Relaxed structures: SrSnF6

In SrSnF6, every F atom was replaced by H, Cl or Br. Each began in the structure of SrSnF6, and the atoms and the lattice relaxed within its symmetry.

SrSnF6 (Fm-3m), relaxed in LDA (VASP):
{"group": "Fm-3m", "cell": {"a": 8.637}, "sites": [["F", "24e", 0, 0, 0.2725], ["Sn", "4b", 0, 0, 0.5], ["Sr", "4a", 0, 0, 0]]}

SrSnH6 (Fm-3m), unstable to distortion according to a learned potential, relaxed in PBEsol (GPAW):
{"group": "Fm-3m", "cell": {"a": 8.407}, "sites": [["H", "24e", 0, 0, 0.2801], ["Sn", "4b", 0, 0, 0.5], ["Sr", "4a", 0, 0, 0]]}

SrSnH6 (Fm-3m), unstable to distortion according to a learned potential, relaxed in r2SCAN (our DFT code):
{"group": "Fm-3m", "cell": {"a": 8.436}, "sites": [["H", "24e", 0, 0, 0.2814], ["Sn", "4b", 0, 0, 0.5], ["Sr", "4a", 0, 0, 0]]}

SrSnCl6 (Fm-3m), unstable to distortion according to a learned potential, relaxed in PBEsol (GPAW):
{"group": "Fm-3m", "cell": {"a": 10.571}, "sites": [["Cl", "24e", 0, 0, 0.2696], ["Sn", "4b", 0, 0, 0.5], ["Sr", "4a", 0, 0, 0]]}

SrSnCl6 (Fm-3m), unstable to distortion according to a learned potential, relaxed in r2SCAN (our DFT code):
{"group": "Fm-3m", "cell": {"a": 10.643}, "sites": [["Cl", "24e", 0, 0, 0.2706], ["Sn", "4b", 0, 0, 0.5], ["Sr", "4a", 0, 0, 0]]}

SrSnBr6 (Fm-3m), unstable to distortion according to a learned potential, relaxed in PBEsol (GPAW):
{"group": "Fm-3m", "cell": {"a": 11.209}, "sites": [["Br", "24e", 0, 0, 0.2674], ["Sn", "4b", 0, 0, 0.5], ["Sr", "4a", 0, 0, 0]]}

SrSnBr6 (Fm-3m), unstable to distortion according to a learned potential, relaxed in r2SCAN (our DFT code):
{"group": "Fm-3m", "cell": {"a": 11.286}, "sites": [["Br", "24e", 0, 0, 0.2684], ["Sn", "4b", 0, 0, 0.5], ["Sr", "4a", 0, 0, 0]]}

SrSnBr6 (Fm-3m), unstable to distortion according to a learned potential, relaxed in LDA (VASP):
{"group": "Fm-3m", "cell": {"a": 11.046}, "sites": [["Br", "24e", 0, 0, 0.2659], ["Sn", "4b", 0, 0, 0.5], ["Sr", "4a", 0, 0, 0]]}
